Relaxed point defects in Cu2HgGeTeS3 (Cm)

Each is one defect in a periodic cell, named by the atoms that it adds and removes. Nearby atoms may have rearranged, and its site needn't be the most stable one. Unless it was free, the lattice is the bulk crystal's, which may come from another functional.

Hg in place of one S atom (Cu12Ge6Hg7S17Te6, charge -2), loosely relaxed in r2SCAN:
48
Lattice="3.8904 -8.0132 -5.4374 4.1641 -8.0132 5.4294 -8.0545 -8.0132 0.0079" pbc="T T T"
Hg -2.12 -13.728 -4.811
S 1.889 -9.771 -4.241
Hg -2.076 -15.851 -3.204
Ge -2.532 -11.726 -3.111
Ge 1.851 -7.949 -2.893
Hg 1.908 -11.998 -2.753
Hg 1.876 -3.857 -2.488
S 0.037 -16.052 -1.544
S 4.15 -12.095 -1.476
S 0.094 -7.935 -1.457
Te -0.453 -12 -1.415
Te -0.609 -4.01 -1.425
Te -0.178 -19.987 -1.281
Te 3.891 -16.163 -1.253
S -3.976 -11.947 -1.27
Te -4.219 -8.259 -1.331
Te 3.909 -7.981 -1.342
Cu -0.444 -22.348 -0.346
Cu 4.252 -10.251 -0.158
Cu -3.427 -6.174 -0.241
Cu 0.008 -14.247 -0.148
Cu 0.002 -9.8 -0.132
Cu 4.108 -13.877 -0.049
Cu -3.936 -13.827 0.017
Cu 0.147 -6.135 -0.038
Cu -0.044 -1.909 -0.023
Cu 0.03 -17.681 0.054
Cu 3.949 -18.222 0.334
Cu -3.979 -10.301 0.297
S 2.151 -10.075 0.743
S 2.006 -13.672 0.833
S -1.982 -17.815 1.139
S -1.935 -14.166 1.138
S -6.106 -10.3 1.144
S 2.097 -5.83 1.1
S 6.023 -14.132 1.193
S -1.938 -9.858 1.17
S -1.777 -6.266 1.225
S 1.948 -17.701 1.286
Ge 1.435 -11.776 2.211
Hg 2.036 -8.151 2.349
Ge -2.081 -15.993 2.499
Ge 1.978 -4.053 2.498
Hg 2.125 -15.406 2.594
Ge -2.019 -8.066 2.588
Hg -1.613 -12.017 2.691
S -3.861 -16.153 3.936
S -0.13 -12.219 4.777

Hg in place of one S atom (Cu12Ge6Hg7S17Te6, charge -4), loosely relaxed in r2SCAN:
48
Lattice="3.8904 -8.0132 -5.4374 4.1641 -8.0132 5.4294 -8.0545 -8.0132 0.0079" pbc="T T T"
S -2.214 -13.629 -4.511
S 1.872 -9.865 -4.333
Hg -1.452 -15.964 -3.052
Hg 2.056 -12.155 -3.093
Ge 1.321 -15.879 -3.037
Ge -2.196 -12.043 -2.96
Ge 1.924 -8.097 -2.92
Hg 2.04 -4.416 -2.798
Hg -2.09 -7.935 -2.565
Te 3.649 -16.045 -1.489
S 4.101 -12.14 -1.545
S 0.174 -8.062 -1.469
Te -0.216 -19.972 -1.396
S -3.884 -12.095 -1.444
Te -0.127 -12.124 -1.401
Te 4.013 -8.07 -1.43
Te -4.512 -8.001 -1.422
Te -0.219 -4.013 -1.247
Hg -0.177 -16.012 -0.453
Cu -4.079 -5.748 -0.178
Cu -0.017 -22.214 -0.092
Cu 3.967 -13.944 -0.1
Cu 4.022 -10.33 -0.135
Cu -4.06 -10.23 -0.148
Cu 0.054 -9.873 -0.055
Cu 3.996 -18.094 0.001
Cu -4.003 -13.889 0.002
Cu 0.109 -6.3 -0.004
Cu 0.032 -1.782 -0.012
Cu -0.089 -18.35 0.582
Cu -0.095 -13.668 0.636
S -2.059 -9.611 0.863
S -2.032 -6.183 0.859
S 6.028 -14.388 1.028
S -6.057 -10.366 1.004
S 2.051 -10.164 1.058
S 2.051 -5.951 1.109
S -2.218 -18.42 1.248
S 2.05 -18.166 1.236
S 2.066 -13.753 1.216
S -2.177 -13.662 1.362
Ge -2.2 -16.032 2.032
Ge 1.951 -4.077 2.402
Ge 2.012 -11.894 2.509
Hg -1.814 -11.452 2.53
Hg 2.239 -8.058 2.914
S 0.271 -11.888 3.986
S -3.632 -16.031 4.06

Hg in place of one S atom (Cu12Ge6Hg7S17Te6, charge +1, atomic moments summing to 0.7 μB), loosely relaxed in r2SCAN:
48
Lattice="3.8904 -8.0132 -5.4374 4.1641 -8.0132 5.4294 -8.0545 -8.0132 0.0079" pbc="T T T"
Hg -2.221 -14.096 -4.614
S 1.879 -9.815 -4.299
Ge -2.242 -11.912 -3.004
Ge 1.785 -8.015 -2.914
Hg -2.053 -16.234 -2.837
Hg 1.971 -11.969 -2.787
S 0.076 -16.028 -1.433
S 4.131 -12.02 -1.399
S -3.894 -11.93 -1.402
S 0.087 -8.053 -1.407
Te 3.769 -15.988 -1.255
Te -0.288 -11.994 -1.296
Te 3.777 -7.932 -1.285
Te -0.245 -4.07 -1.285
Te -0.235 -20.057 -1.196
Te -4.336 -8.061 -1.221
Cu -0.499 -22.427 -0.337
Cu -3.538 -5.851 -0.327
Cu 4.026 -18.197 0.023
Cu 0.005 -14.208 -0.034
Cu 4.001 -13.772 0.035
Cu -4.005 -13.712 0.007
Cu 4.095 -10.183 -0.039
Cu 0.016 -9.815 0.037
Cu 0.067 -6.279 0.009
Cu 0.048 -17.757 0.055
Cu -3.977 -10.245 0.135
Cu 0 -1.902 0.059
S 2.041 -18.029 1.146
S -1.996 -17.784 1.117
S -2.001 -14.179 1.109
S 1.967 -13.787 1.107
S -6.035 -10.347 1.133
S 2.053 -10.218 1.054
S 2.049 -5.85 1.128
S 5.966 -14.176 1.182
S -1.99 -9.812 1.165
S -1.911 -6.185 1.173
Ge -2.127 -15.98 2.496
Ge 1.966 -11.977 2.485
Hg 2.033 -8.066 2.506
Ge -2.082 -8.005 2.54
Ge 1.941 -4.088 2.548
Hg 2.096 -15.882 2.626
Hg -1.917 -12.03 2.597
Hg -1.849 -19.921 2.66
S 0.256 -11.958 4.007
S 4.193 -8.201 3.964

Hg in place of one S atom (Cu12Ge6Hg7S17Te6, charge -1, atomic moments summing to 0.8 μB), relaxed in r2SCAN:
48
Lattice="3.8904 -8.0132 -5.4374 4.1641 -8.0132 5.4294 -8.0545 -8.0132 0.0079" pbc="T T T"
Hg -2.073 -13.718 -4.807
S 1.876 -9.776 -4.261
Hg -2.175 -15.874 -3.206
Ge -2.384 -11.778 -3.013
Ge 1.823 -7.962 -2.899
Hg 1.944 -11.982 -2.795
Hg 1.871 -3.87 -2.601
S 0.004 -16.051 -1.572
S 4.149 -12.086 -1.461
S 0.069 -7.954 -1.465
Te -0.546 -4.022 -1.406
Te -0.198 -19.992 -1.257
S -3.966 -11.965 -1.349
Te -0.358 -12 -1.346
Te 3.871 -7.986 -1.322
Te 3.862 -16.119 -1.246
Te -4.297 -8.179 -1.243
Cu -0.413 -22.351 -0.328
Cu -3.345 -6.077 -0.293
Cu 0.032 -14.285 -0.126
Cu 4.242 -10.244 -0.131
Cu 0.031 -9.775 -0.093
Cu 0.031 -17.683 0.022
Cu -3.93 -13.802 -0.006
Cu 4.09 -13.848 -0.012
Cu 0.157 -6.162 -0.044
Cu -0.035 -1.916 -0.01
Cu -3.969 -10.305 0.204
Cu 3.927 -18.192 0.274
S 2.161 -10.068 0.778
S 2.003 -13.704 0.912
S -1.97 -17.788 1.135
S -1.934 -14.162 1.12
S -6.072 -10.31 1.127
S 2.106 -5.831 1.101
S 6.026 -14.145 1.183
S -1.938 -9.852 1.151
S -1.764 -6.254 1.227
S 1.919 -17.809 1.299
Ge 1.49 -11.775 2.294
Hg 2.014 -8.132 2.377
Ge -2.121 -15.975 2.497
Ge 1.972 -4.06 2.503
Hg 2.057 -15.498 2.621
Ge -2.042 -8.065 2.581
Hg -1.723 -12.016 2.654
S 4.177 -8.146 3.943
S -0.136 -12.172 4.666

Hg in place of one S atom (Cu12Ge6Hg7S17Te6, charge -3, atomic moments summing to 0.7 μB), loosely relaxed in r2SCAN:
48
Lattice="3.8904 -8.0132 -5.4374 4.1641 -8.0132 5.4294 -8.0545 -8.0132 0.0079" pbc="T T T"
S -2.182 -13.778 -4.423
S 1.87 -9.862 -4.371
Hg 2.046 -12.163 -3.122
Hg -1.433 -16.041 -2.98
Ge 1.955 -8.089 -2.975
Ge -2.176 -12.103 -2.928
Hg 2.061 -4.414 -2.825
Hg -2.063 -7.95 -2.567
S 4.096 -12.123 -1.558
S 0.225 -8.07 -1.497
Te -4.52 -8.007 -1.455
Te -0.183 -19.916 -1.379
Te -4.01 -16.077 -1.42
Te 3.487 -16.012 -1.427
S -3.881 -12.112 -1.437
Te -0.101 -12.145 -1.39
Te -0.189 -4.01 -1.243
Hg -0.207 -16.023 -0.363
Cu -4.057 -10.217 -0.184
Cu -4.102 -5.772 -0.188
Cu 0.032 -22.164 -0.12
Cu 3.97 -13.887 -0.066
Cu 4.017 -10.322 -0.137
Cu 0.112 -9.878 -0.087
Cu 0.158 -6.302 -0.053
Cu 3.997 -18.104 -0.003
Cu -3.988 -13.887 0.013
Cu 0.062 -1.783 -0.018
Cu -0.095 -18.368 0.66
Cu -0.082 -13.66 0.663
S -2.016 -9.631 0.791
S -1.997 -6.181 0.799
S 6.028 -14.375 0.985
S -6.024 -10.298 1.031
S 2.06 -10.142 1.087
S 2.061 -5.909 1.115
S -2.235 -18.396 1.265
S 2.051 -18.24 1.253
S 2.066 -13.731 1.251
S -2.167 -13.671 1.378
Ge -2.316 -16.027 2.078
Ge -2.569 -7.889 2.253
Ge 1.973 -4.048 2.431
Ge 2.015 -11.876 2.543
Hg -1.804 -11.448 2.499
Hg 2.065 -8.024 2.873
S -3.787 -16.019 4.047
S 0.262 -11.891 4

Hg in place of one Te atom (Cu12Ge6Hg7S18Te5, charge +2), loosely relaxed in r2SCAN:
48
Lattice="3.8904 -8.0132 -5.4374 4.1641 -8.0132 5.4294 -8.0545 -8.0132 0.0079" pbc="T T T"
S -2.238 -13.831 -4.303
S 1.826 -9.815 -4.309
Hg -1.821 -16.004 -3.022
Ge -2.283 -12.032 -2.884
Hg 1.877 -12.038 -2.924
Ge 1.786 -8.007 -2.929
S 0.084 -16.037 -1.353
S -4.039 -12.084 -1.43
S 4.056 -11.97 -1.446
S 0.1 -8.048 -1.421
Te -0.287 -20.022 -1.251
Te 3.72 -15.999 -1.253
Te -0.304 -12.028 -1.253
Te -4.337 -8.048 -1.263
Te -0.294 -4.033 -1.26
Hg 3.888 -7.991 -1.193
Cu -0.06 -22.255 -0.001
Cu 3.988 -18.251 -0.008
Cu 0.023 -14.226 0.035
Cu 3.955 -13.739 -0.014
Cu -4.084 -10.293 0.02
Cu -0.011 -9.798 0.002
Cu 0.036 -6.279 -0.017
Cu -4.05 -5.826 0.009
Cu -0.065 -1.822 0.019
Cu 0.024 -17.819 0.061
Cu -3.993 -13.655 0.187
Cu 4.066 -10.382 0.165
S -2.049 -17.769 1.095
S -2.025 -14.209 1.106
S 5.987 -14.228 1.095
S -6.115 -10.201 1.144
S 1.989 -10.201 1.108
S -2.063 -9.802 1.113
S -2.02 -6.216 1.094
S 1.996 -5.82 1.12
S 2.003 -18.229 1.161
S 1.99 -13.827 1.156
Ge -2.165 -15.993 2.539
Ge 1.903 -12.006 2.527
Hg 6.041 -12.011 2.503
Ge -2.118 -8.002 2.51
Ge 1.911 -3.995 2.533
Hg 2.086 -16.011 2.618
Hg -1.948 -11.964 2.585
Hg 2.061 -8.018 2.609
S -3.861 -16.052 4.037
S 0.186 -12.032 4.026

Hg in place of one Te atom (Cu12Ge6Hg7S18Te5, charge -2), loosely relaxed in r2SCAN:
48
Lattice="3.8904 -8.0132 -5.4374 4.1641 -8.0132 5.4294 -8.0545 -8.0132 0.0079" pbc="T T T"
S -2.219 -13.792 -4.36
S 1.827 -9.827 -4.404
Ge -2.246 -11.998 -3.007
Hg 1.906 -11.921 -2.978
Hg -1.895 -8.105 -2.769
Ge 2.1 -8.05 -2.832
Hg -2.548 -15.716 -2.364
S 0.132 -16.072 -1.476
Te 3.939 -16.031 -1.497
S -3.974 -12 -1.493
S 4.079 -11.965 -1.512
S 0.17 -8.048 -1.382
Te -0.298 -20.032 -1.322
Te -0.293 -12.068 -1.316
Te -4.248 -8.005 -1.321
Te -0.284 -4.006 -1.297
Hg 3.624 -8.049 -0.358
Cu -0.037 -22.29 -0.063
Cu 4.042 -18.211 -0.117
Cu 0.075 -14.304 -0.055
Cu 4.01 -13.816 -0.124
Cu 0.055 -17.824 -0.047
Cu -4.111 -10.221 -0.008
Cu 0.004 -9.859 -0.019
Cu 0.02 -6.221 -0.033
Cu -4.054 -5.824 0.047
Cu -0.018 -1.753 -0.001
Cu -3.878 -13.467 0.202
Cu 4.184 -10.593 0.261
S 5.996 -14.262 1.017
S 2.025 -5.549 1.039
S 2.057 -18.197 1.058
S -1.92 -14.184 1.129
S 2.049 -14.02 1.084
S 1.994 -10.512 1.056
S -2.04 -9.802 1.086
S -2.003 -6.2 1.11
S -1.929 -17.858 1.152
S -6.075 -9.981 1.154
Hg 2.232 -8.022 2.145
Ge 1.915 -3.786 2.434
Ge -2.079 -16.019 2.518
Ge 1.911 -12.228 2.482
Hg 6.061 -12.202 2.479
Ge -2.076 -8.007 2.502
Hg -1.92 -11.939 2.583
S -3.823 -16.051 3.951
S 0.213 -12.097 3.998

Hg in place of one Te atom (Cu12Ge6Hg7S18Te5, charge -4), relaxed in r2SCAN:
48
Lattice="3.8904 -8.0132 -5.4374 4.1641 -8.0132 5.4294 -8.0545 -8.0132 0.0079" pbc="T T T"
S -2.202 -13.747 -4.355
S 1.85 -9.792 -4.381
Hg 1.901 -11.944 -3.101
Ge -2.213 -11.963 -3.004
Ge 2.168 -8.055 -2.776
Hg -2.027 -8.033 -2.6
Hg -2.64 -15.811 -2.46
S 4.065 -12.066 -1.625
Te 3.851 -16.013 -1.453
S -3.947 -11.994 -1.516
Te -0.187 -20.079 -1.393
S 0.065 -16.054 -1.413
Te -0.209 -12.001 -1.369
S 0.17 -8.055 -1.433
Te -4.468 -7.997 -1.427
Te -0.245 -4.054 -1.26
Hg 3.826 -8.104 -0.179
Cu 0.019 -17.88 -0.068
Cu 0.02 -14.234 -0.061
Cu 3.958 -13.798 -0.091
Cu -4.094 -10.173 -0.096
Cu -0.043 -22.244 0.02
Cu 4.022 -18.151 -0.018
Cu 0.068 -9.826 -0.001
Cu 0.047 -6.29 -0.009
Cu -4.101 -5.864 -0.034
Cu 0.012 -1.803 -0.01
Cu -3.869 -13.427 0.194
Cu 4.167 -10.763 0.169
S 5.956 -14.363 1.031
S -2.051 -9.679 1.031
S 2.06 -5.684 1.03
S -1.913 -18.296 1.097
S 2.023 -18.156 1.082
S 2.012 -13.949 1.105
S -1.864 -13.776 1.134
S 2.054 -10.396 1.097
S -6.04 -10.104 1.112
S -2.035 -6.215 1.073
Ge -2.333 -16.024 2.13
Ge 1.98 -3.887 2.42
Hg 6.095 -12.332 2.5
Ge 1.925 -12.158 2.515
Ge -2.161 -7.965 2.521
Hg 2.292 -8.003 2.471
Hg -1.783 -11.729 2.554
S -3.79 -16.028 4.096
S 0.256 -12.024 4.085

Hg in place of one Te atom (Cu12Ge6Hg7S18Te5, charge +1, atomic moments summing to 0.8 μB), loosely relaxed in r2SCAN:
48
Lattice="3.8904 -8.0132 -5.4374 4.1641 -8.0132 5.4294 -8.0545 -8.0132 0.0079" pbc="T T T"
S -2.239 -13.832 -4.302
S 1.801 -9.799 -4.324
Hg -1.845 -16.011 -2.958
Hg 1.862 -11.98 -2.951
Ge -2.283 -12.034 -2.888
Ge 1.841 -8.001 -2.86
S 4.041 -11.971 -1.468
S -4.034 -12.09 -1.426
S 0.053 -8.039 -1.416
Te -0.298 -20.025 -1.263
S 0.124 -16.043 -1.344
Te 3.737 -15.999 -1.264
Te -0.303 -12.037 -1.258
Te -4.323 -8.043 -1.276
Te -0.298 -4.008 -1.264
Hg -4.052 -16.015 -1.171
Cu -0.069 -22.253 0.003
Cu 3.98 -18.247 -0.011
Cu 0.016 -14.231 0.037
Cu 3.96 -13.733 -0.024
Cu -4.091 -10.288 0.01
Cu -0.029 -9.8 -0.001
Cu -0.001 -6.255 -0.025
Cu -4.06 -5.819 0.014
Cu -0.075 -1.8 0.025
Cu 0.01 -17.828 0.062
Cu -3.985 -13.653 0.197
Cu 4.079 -10.404 0.16
S -2.039 -17.804 1.131
S -2.015 -14.212 1.135
S 5.966 -14.226 1.082
S -6.113 -10.208 1.136
S 1.993 -10.205 1.087
S -2.07 -9.804 1.116
S -2.036 -6.204 1.11
S 1.987 -5.821 1.092
S 1.991 -18.235 1.16
S 1.989 -13.82 1.152
Ge -2.156 -16.01 2.546
Hg 6.042 -12.068 2.496
Ge 1.907 -12.004 2.52
Ge -2.105 -8.001 2.511
Ge 1.9 -4.002 2.517
Hg 2.089 -16.008 2.626
Hg -1.946 -11.968 2.589
Hg 2.07 -8.02 2.582
S -3.865 -16.044 4.034
S 0.188 -12.029 4.016

Hg in place of one Te atom (Cu12Ge6Hg7S18Te5, charge -3, atomic moments summing to 0.7 μB), loosely relaxed in r2SCAN:
48
Lattice="3.8904 -8.0132 -5.4374 4.1641 -8.0132 5.4294 -8.0545 -8.0132 0.0079" pbc="T T T"
S 1.821 -9.813 -4.396
S -2.215 -13.771 -4.349
Ge -2.24 -11.976 -3.001
Hg 1.911 -11.932 -3.044
Ge 2.131 -8.07 -2.799
Hg -1.955 -8.087 -2.71
Hg -2.572 -15.715 -2.344
S 4.065 -12.022 -1.556
S 0.128 -16.058 -1.455
Te 3.959 -16.025 -1.508
S -3.99 -11.978 -1.526
S 0.171 -8.045 -1.401
Te -0.242 -20.038 -1.336
Te -0.253 -12.033 -1.35
Te -4.3 -8 -1.307
Te -0.251 -4.018 -1.297
Hg 3.695 -8.068 -0.266
Cu 4.026 -18.185 -0.097
Cu 0.051 -14.267 -0.062
Cu 3.997 -13.831 -0.105
Cu -0.023 -22.265 -0.045
Cu 0.027 -17.826 -0.044
Cu -4.128 -10.22 -0.022
Cu 0.009 -9.842 -0.022
Cu 0.024 -6.234 -0.032
Cu -4.07 -5.824 0.049
Cu -0.005 -1.776 0.029
Cu -3.882 -13.425 0.173
Cu 4.149 -10.687 0.221
S 5.992 -14.348 1.014
S 2.032 -5.571 1.024
S 2.04 -18.177 1.06
S -1.948 -18.049 1.119
S -1.914 -14.001 1.108
S 2.035 -14.003 1.095
S 1.986 -10.505 1.068
S -2.049 -9.747 1.062
S -2.007 -6.207 1.103
S -6.071 -10.011 1.174
Hg 2.312 -8.019 2.233
Ge -2.14 -16.022 2.411
Hg 6.051 -12.257 2.406
Ge 1.94 -3.823 2.444
Ge 1.912 -12.216 2.507
Hg -1.881 -11.871 2.532
Ge -2.084 -7.993 2.513
S -3.815 -16.054 4.032
S 0.219 -12.079 4.026

Hg in place of one Cu atom (Cu11Ge6Hg7S18Te6, charge +1), loosely relaxed in r2SCAN:
48
Lattice="3.8904 -8.0132 -5.4374 4.1641 -8.0132 5.4294 -8.0545 -8.0132 0.0079" pbc="T T T"
S 1.874 -9.822 -4.329
S -1.966 -13.823 -4.192
Ge -2.196 -11.966 -2.887
Hg 1.966 -12.024 -2.875
Ge 1.754 -8.051 -2.907
Hg -2.039 -16.126 -2.802
Te -0.235 -19.815 -1.408
S 0.102 -16.018 -1.417
S -3.926 -12.029 -1.42
S 4.11 -12.045 -1.433
S 0.064 -8.08 -1.411
Te 3.761 -16.026 -1.277
Te -4.308 -8.008 -1.266
Te 3.749 -8.011 -1.301
Te -0.285 -4.082 -1.271
Te -0.24 -11.998 -1.244
Hg 0.002 -22.199 -0.089
Cu 4.06 -18.248 -0.017
Cu 0.002 -14.234 -0.011
Cu -4.009 -13.81 -0.006
Cu 3.946 -13.802 0.002
Cu -4.005 -10.232 -0.002
Cu 4.064 -10.235 -0.04
Cu 0.049 -6.299 -0.003
Cu -3.928 -5.789 -0.001
Cu -0.006 -1.877 0.013
Cu 0.069 -17.719 0.103
Cu 0.007 -9.805 0.065
S 2.058 -18.211 1.119
S -1.996 -17.824 1.081
S -2.019 -14.227 1.086
S 1.959 -13.83 1.126
S -6.045 -10.216 1.084
S 2.047 -10.235 1.082
S -2.03 -9.801 1.121
S -1.954 -6.208 1.113
S 2.027 -5.811 1.084
S 5.856 -14.187 1.239
Ge -2.071 -16.031 2.469
Hg -1.819 -12.047 2.504
Ge 1.934 -12.015 2.497
Ge -2.088 -8.002 2.513
Hg 1.99 -8.022 2.463
Ge 1.877 -4.01 2.46
Hg 2.098 -15.993 2.586
Hg -1.915 -19.877 2.663
S 4.199 -8.238 3.852
S 0.234 -12.029 4.009

Hg in place of one Ge atom (Cu12Ge5Hg7S18Te6, charge -2), relaxed in r2SCAN:
48
Lattice="3.8904 -8.0132 -5.4374 4.1641 -8.0132 5.4294 -8.0545 -8.0132 0.0079" pbc="T T T"
S -2.128 -13.888 -4.316
S 1.918 -9.847 -4.255
Hg 2.043 -12.193 -2.954
Ge -2.185 -12.078 -2.931
Ge 1.804 -8.011 -2.946
Hg -1.937 -16.011 -2.688
S -3.933 -12.122 -1.474
S 0.084 -8.026 -1.462
S 4.119 -12.036 -1.41
Te -0.236 -20.076 -1.258
Te -0.17 -12.083 -1.333
Te -4.282 -8.041 -1.286
Te 3.753 -8.015 -1.282
Te -0.236 -3.948 -1.326
Te 3.792 -16.025 -1.189
S -0.005 -16.055 -1.15
Cu -4.04 -10.319 -0.082
Cu 0.058 -9.839 -0.09
Cu 0.073 -6.21 -0.092
Cu -4.068 -5.748 -0.083
Cu 0.059 -22.305 0.006
Cu 4.1 -18.245 0.014
Cu 4.034 -13.811 0.038
Cu 4.034 -10.238 -0.002
Cu 0.021 -17.908 0.107
Cu -0.041 -14.192 0.117
Cu -4.035 -13.825 0.057
Cu 0.039 -1.786 0.074
S -2 -6.025 0.842
S -2.005 -9.96 0.869
S 2.059 -18.284 1.116
S -2.055 -17.828 1.14
S 6.094 -14.209 1.117
S 2.001 -13.778 1.133
S -5.994 -10.2 1.15
S 2.013 -10.179 1.086
S 1.991 -5.798 1.117
S -2.067 -14.183 1.206
Hg -2.174 -7.962 2.438
Hg -1.896 -20.027 2.546
Ge -2.11 -16.019 2.518
Hg 2.101 -16.025 2.534
Ge 1.905 -11.96 2.501
Hg -1.966 -11.796 2.498
Ge 1.941 -3.996 2.525
Hg 2.052 -7.986 2.648
S -3.794 -16.073 4.029
S 0.168 -11.972 3.956

Hg in place of one Ge atom (Cu12Ge5Hg7S18Te6, charge -1, atomic moments summing to 0.9 μB), relaxed in r2SCAN:
48
Lattice="3.8904 -8.0132 -5.4374 4.1641 -8.0132 5.4294 -8.0545 -8.0132 0.0079" pbc="T T T"
S -2.125 -13.875 -4.305
S 1.928 -9.842 -4.26
Hg 2.028 -12.179 -2.96
Ge -2.191 -12.061 -2.924
Ge 1.8 -8.011 -2.946
Hg -1.948 -16.01 -2.707
S -3.94 -12.118 -1.462
S 0.084 -8.039 -1.458
S 4.115 -12.041 -1.424
Te -0.233 -20.066 -1.255
Te -0.17 -12.098 -1.319
Te -4.287 -8.033 -1.278
Te 3.757 -8.018 -1.284
Te -0.229 -3.946 -1.319
S -0.012 -16.062 -1.156
Te 3.788 -16.006 -1.202
Cu -4.016 -10.321 -0.075
Cu 0.053 -9.861 -0.087
Cu 0.069 -6.214 -0.105
Cu -4.069 -5.738 -0.089
Cu 0.065 -22.295 0.008
Cu 4.111 -18.211 0.005
Cu -4.038 -13.836 0.047
Cu 4.047 -13.804 0.041
Cu 4.032 -10.251 -0.014
Cu 0.025 -17.902 0.11
Cu -0.036 -14.218 0.125
Cu 0.061 -1.786 0.07
S -1.999 -6.02 0.838
S -1.991 -9.96 0.893
S 2.062 -18.275 1.12
S -2.059 -17.827 1.14
S 6.09 -14.214 1.098
S 2.006 -13.782 1.147
S 2.019 -10.177 1.081
S 1.989 -5.806 1.122
S -2.07 -14.191 1.202
S -5.981 -10.201 1.15
Hg -2.211 -7.943 2.429
Hg -1.9 -20.031 2.541
Ge -2.117 -16.022 2.522
Ge 1.906 -11.954 2.506
Hg -1.972 -11.829 2.496
Ge 1.946 -4.003 2.521
Hg 2.095 -16.033 2.552
Hg 2.052 -8.005 2.645
S -3.801 -16.067 4.037
S 0.169 -11.955 3.96

Ge in place of one S atom (Cu12Ge7Hg6S17Te6, charge -2), relaxed in r2SCAN:
48
Lattice="3.8904 -8.0132 -5.4374 4.1641 -8.0132 5.4294 -8.0545 -8.0132 0.0079" pbc="T T T"
Ge -2.189 -13.768 -4.695
S 1.872 -9.83 -4.284
Hg -1.985 -15.619 -3.019
Ge -2.29 -12.058 -2.992
Ge 1.826 -8.026 -2.875
Hg 1.909 -12.009 -2.77
Hg -6.005 -12.036 -2.735
S 4.111 -12.092 -1.454
S 0.091 -16.121 -1.359
S 0.07 -8.033 -1.426
Te -0.299 -20.148 -1.276
Te 3.836 -16.064 -1.283
S -3.918 -11.945 -1.315
Te -4.287 -7.969 -1.27
Te 3.823 -8.043 -1.259
Te -0.291 -4.051 -1.303
Te -0.334 -12.001 -1.242
Cu -0.118 -22.439 -0.099
Cu 4.141 -10.287 -0.064
Cu 4.047 -18.275 0.036
Cu 0.056 -17.929 0.029
Cu 0.002 -14.259 -0.045
Cu 4.022 -13.852 0.033
Cu -3.945 -13.807 -0.008
Cu -0.015 -9.791 0.034
Cu 0.091 -6.258 0.011
Cu -0.037 -1.829 -0.015
Cu -4.054 -10.149 0.092
Cu -3.835 -5.735 0.132
S 2.077 -10.19 1.002
S -1.984 -17.886 1.123
S -1.986 -14.241 1.136
S 6.018 -14.244 1.147
S 1.985 -13.799 1.098
S -6.113 -10.136 1.132
S 2.063 -5.743 1.066
S 2.048 -18.138 1.162
S -2.027 -9.821 1.18
S -1.896 -6.234 1.172
Hg 2.02 -7.966 2.371
Ge -2.106 -16.066 2.503
Hg 2.09 -15.974 2.543
Ge 1.897 -11.954 2.457
Ge 1.928 -3.914 2.458
Ge -2.102 -8.027 2.595
Hg -1.913 -12.017 2.655
S 4.147 -8.147 3.872
S 0.25 -12.067 4.05

Ge in place of one S atom (Cu12Ge7Hg6S17Te6, charge -1, atomic moments summing to 0.7 μB), loosely relaxed in r2SCAN:
48
Lattice="3.8904 -8.0132 -5.4374 4.1641 -8.0132 5.4294 -8.0545 -8.0132 0.0079" pbc="T T T"
Ge -2.124 -13.777 -4.697
S 1.874 -9.821 -4.283
Hg -2.168 -15.647 -3.08
Ge -2.289 -12.028 -2.992
Ge 1.814 -8.025 -2.867
Hg 1.946 -11.987 -2.765
Hg -6.019 -11.994 -2.739
S 0.014 -16.073 -1.44
S 4.124 -12.083 -1.409
S 0.074 -8.023 -1.406
Te 3.775 -16.041 -1.272
S -3.919 -11.98 -1.333
Te -0.327 -12.007 -1.27
Te -4.255 -8.066 -1.29
Te -0.275 -4.045 -1.292
Te -0.259 -20.094 -1.249
Te 3.782 -8.069 -1.229
Cu -0.145 -22.394 -0.141
Cu 0.004 -14.265 -0.052
Cu -3.804 -5.82 -0.115
Cu 4.04 -18.253 0.037
Cu 0.058 -17.833 0.002
Cu -3.968 -13.824 -0.005
Cu 4.135 -10.29 0.001
Cu -0.006 -9.804 0.021
Cu 0.055 -6.244 0.036
Cu 0.008 -1.85 0.049
Cu 4.037 -13.847 0.057
Cu -4.029 -10.221 0.117
S 2.061 -10.198 1.039
S -1.968 -17.856 1.13
S -1.989 -14.234 1.13
S 1.976 -13.795 1.09
S 2.056 -5.792 1.107
S 2.034 -18.109 1.156
S 6.041 -14.231 1.161
S -6.063 -10.198 1.185
S -2.012 -9.806 1.167
S -1.954 -6.206 1.162
Ge -2.085 -16.045 2.512
Hg 2.141 -15.94 2.542
Ge 1.931 -11.967 2.467
Hg 2.045 -8.009 2.461
Ge 1.925 -3.987 2.5
Hg -1.913 -12.021 2.589
Ge -2.142 -8.005 2.566
S -3.85 -16.173 3.948
S 0.25 -12.015 4.003

Ge in place of one Te atom (Cu12Ge7Hg6S18Te5, charge -2), loosely relaxed in r2SCAN:
48
Lattice="3.8904 -8.0132 -5.4374 4.1641 -8.0132 5.4294 -8.0545 -8.0132 0.0079" pbc="T T T"
S 1.887 -9.802 -4.302
S -2.218 -14 -4.072
Ge -2.236 -12.084 -2.906
Hg 1.988 -11.96 -2.847
Ge 1.829 -7.99 -2.847
Hg -2.535 -16.622 -2.347
S -0.083 -7.881 -1.607
S 0.061 -16.071 -1.473
S 4.166 -12.067 -1.441
S -3.941 -12.049 -1.397
Te -0.409 -3.955 -1.357
Te -0.242 -20.078 -1.272
Te 3.876 -16.109 -1.292
Te -0.242 -12.012 -1.248
Te -4.282 -8.067 -1.228
Ge 3.479 -7.773 -1.036
Cu 4.48 -10.136 -0.28
Cu -0.006 -9.656 -0.217
Cu -0.064 -6.159 -0.072
Cu 4.074 -18.336 0.009
Cu 0.113 -17.809 -0.007
Cu 0.027 -14.285 -0.027
Cu 4.07 -13.869 0.003
Cu 0.012 -1.805 -0.006
Cu 0.062 -22.306 0.073
Cu -4.005 -13.81 0.075
Cu -3.898 -10.286 0.06
S 2.403 -9.433 0.247
Cu -4.115 -5.931 0.225
S 2.02 -13.792 1.045
S 2.05 -18.288 1.14
S -1.978 -14.201 1.148
S 6.066 -14.234 1.12
S -5.979 -10.266 1.085
S -1.903 -9.832 1.135
S 1.956 -5.789 1.084
S -1.867 -17.826 1.17
S -2.007 -6.217 1.173
Ge 1.695 -11.752 2.328
Hg 1.925 -15.908 2.398
Hg 2.107 -8.167 2.419
Ge -2.088 -16.006 2.538
Ge -2.079 -8.03 2.547
Ge 1.964 -4.051 2.461
Hg 6.074 -12.069 2.656
Hg -1.801 -11.97 2.728
S -3.833 -16.038 3.998
S 0.239 -12.22 4.177
